Relaxed structures: Zr3Bi2Sb

A uniaxial stress strained Zr3Bi2Sb along [010]. Positive strain is tensile. Indices refer to the conventional cell of the ordered crystal (Cmcm). The atoms and the rest of the lattice relaxed, so that the only stress is the imposed one.

Zr3Bi2Sb (Cmcm), relaxed in HSE06:
{"group": "Cmcm", "cell": {"a": 3.809, "b": 10.661, "c": 14.388}, "sites": [["Bi", "8f", 0, 0.1422, 0.5501], ["Sb", "4c", 0, 0.1703, 0.25], ["Zr", "4c", 0, 0.1173, 0.75], ["Zr", "8f", 0, 0.4274, 0.6115]]}

Zr3Bi2Sb (Cmcm), -1.5% uniaxial strain along [010], relaxed in r2SCAN:
{"group": "Cmcm", "cell": {"a": 3.873, "b": 10.558, "c": 14.438}, "sites": [["Bi", "8f", 0, 0.1417, 0.5499], ["Sb", "4c", 0, 0.1689, 0.25], ["Zr", "4c", 0, 0.1197, 0.75], ["Zr", "8f", 0, 0.4274, 0.6116]]}

Zr3Bi2Sb (Cmcm), -1.5% uniaxial strain along [010], relaxed in PBEsol:
{"group": "Cmcm", "cell": {"a": 3.798, "b": 10.459, "c": 14.338}, "sites": [["Bi", "8f", 0, 0.1422, 0.5497], ["Sb", "4c", 0, 0.1728, 0.25], ["Zr", "4c", 0, 0.1152, 0.75], ["Zr", "8f", 0, 0.427, 0.6128]]}

Zr3Bi2Sb (Cmcm), -1.5% uniaxial strain along [010], relaxed in HSE06:
{"group": "Cmcm", "cell": {"a": 3.836, "b": 10.5, "c": 14.389}, "sites": [["Bi", "8f", 0, 0.1424, 0.5501], ["Sb", "4c", 0, 0.1699, 0.25], ["Zr", "4c", 0, 0.1186, 0.75], ["Zr", "8f", 0, 0.4274, 0.6115]]}

Zr3Bi2Sb (Cmcm), -3% uniaxial strain along [010], relaxed in r2SCAN:
{"group": "Cmcm", "cell": {"a": 3.898, "b": 10.398, "c": 14.446}, "sites": [["Bi", "8f", 0, 0.1421, 0.5499], ["Sb", "4c", 0, 0.1687, 0.25], ["Zr", "4c", 0, 0.1207, 0.75], ["Zr", "8f", 0, 0.4276, 0.6118]]}

Zr3Bi2Sb (Cmcm), -3% uniaxial strain along [010], relaxed in PBEsol:
{"group": "Cmcm", "cell": {"a": 3.831, "b": 10.3, "c": 14.326}, "sites": [["Bi", "8f", 0, 0.1424, 0.5495], ["Sb", "4c", 0, 0.1725, 0.25], ["Zr", "4c", 0, 0.1166, 0.75], ["Zr", "8f", 0, 0.4273, 0.613]]}

Zr3Bi2Sb (Cmcm), -3% uniaxial strain along [010], relaxed in HSE06:
{"group": "Cmcm", "cell": {"a": 3.862, "b": 10.34, "c": 14.394}, "sites": [["Bi", "8f", 0, 0.1427, 0.5501], ["Sb", "4c", 0, 0.1696, 0.25], ["Zr", "4c", 0, 0.1198, 0.75], ["Zr", "8f", 0, 0.4276, 0.6116]]}

Zr3Bi2Sb (Cmcm), -4.5% uniaxial strain along [010], relaxed in r2SCAN:
{"group": "Cmcm", "cell": {"a": 3.929, "b": 10.237, "c": 14.445}, "sites": [["Bi", "8f", 0, 0.1423, 0.5498], ["Sb", "4c", 0, 0.1685, 0.25], ["Zr", "4c", 0, 0.122, 0.75], ["Zr", "8f", 0, 0.428, 0.612]]}

Zr3Bi2Sb (Cmcm), -4.5% uniaxial strain along [010], relaxed in PBEsol:
{"group": "Cmcm", "cell": {"a": 3.864, "b": 10.14, "c": 14.317}, "sites": [["Bi", "8f", 0, 0.1426, 0.5493], ["Sb", "4c", 0, 0.1723, 0.25], ["Zr", "4c", 0, 0.1179, 0.75], ["Zr", "8f", 0, 0.4279, 0.6133]]}

Zr3Bi2Sb (Cmcm), -4.5% uniaxial strain along [010], relaxed in HSE06:
{"group": "Cmcm", "cell": {"a": 3.891, "b": 10.18, "c": 14.395}, "sites": [["Bi", "8f", 0, 0.1429, 0.5501], ["Sb", "4c", 0, 0.1694, 0.25], ["Zr", "4c", 0, 0.121, 0.75], ["Zr", "8f", 0, 0.428, 0.6119]]}

Zr3Bi2Sb (Cmcm), -4.5% uniaxial strain along [010], other dimensions held, relaxed in r2SCAN:
{"group": "Cmcm", "cell": {"a": 3.849, "b": 10.237, "c": 14.427}, "sites": [["Bi", "8f", 0, 0.1426, 0.5502], ["Sb", "4c", 0, 0.1701, 0.25], ["Zr", "4c", 0, 0.1193, 0.75], ["Zr", "8f", 0, 0.4272, 0.612]]}

Zr3Bi2Sb (Cmcm), -4.5% uniaxial strain along [010], other dimensions held, relaxed in PBEsol:
{"group": "Cmcm", "cell": {"a": 3.768, "b": 10.14, "c": 14.344}, "sites": [["Bi", "8f", 0, 0.1428, 0.5502], ["Sb", "4c", 0, 0.1741, 0.25], ["Zr", "4c", 0, 0.1147, 0.75], ["Zr", "8f", 0, 0.4266, 0.6131]]}

Zr3Bi2Sb (Cmcm), -4.5% uniaxial strain along [010], other dimensions held, relaxed in HSE06:
{"group": "Cmcm", "cell": {"a": 3.81, "b": 10.18, "c": 14.386}, "sites": [["Bi", "8f", 0, 0.1431, 0.5505], ["Sb", "4c", 0, 0.1709, 0.25], ["Zr", "4c", 0, 0.1183, 0.75], ["Zr", "8f", 0, 0.4271, 0.6119]]}
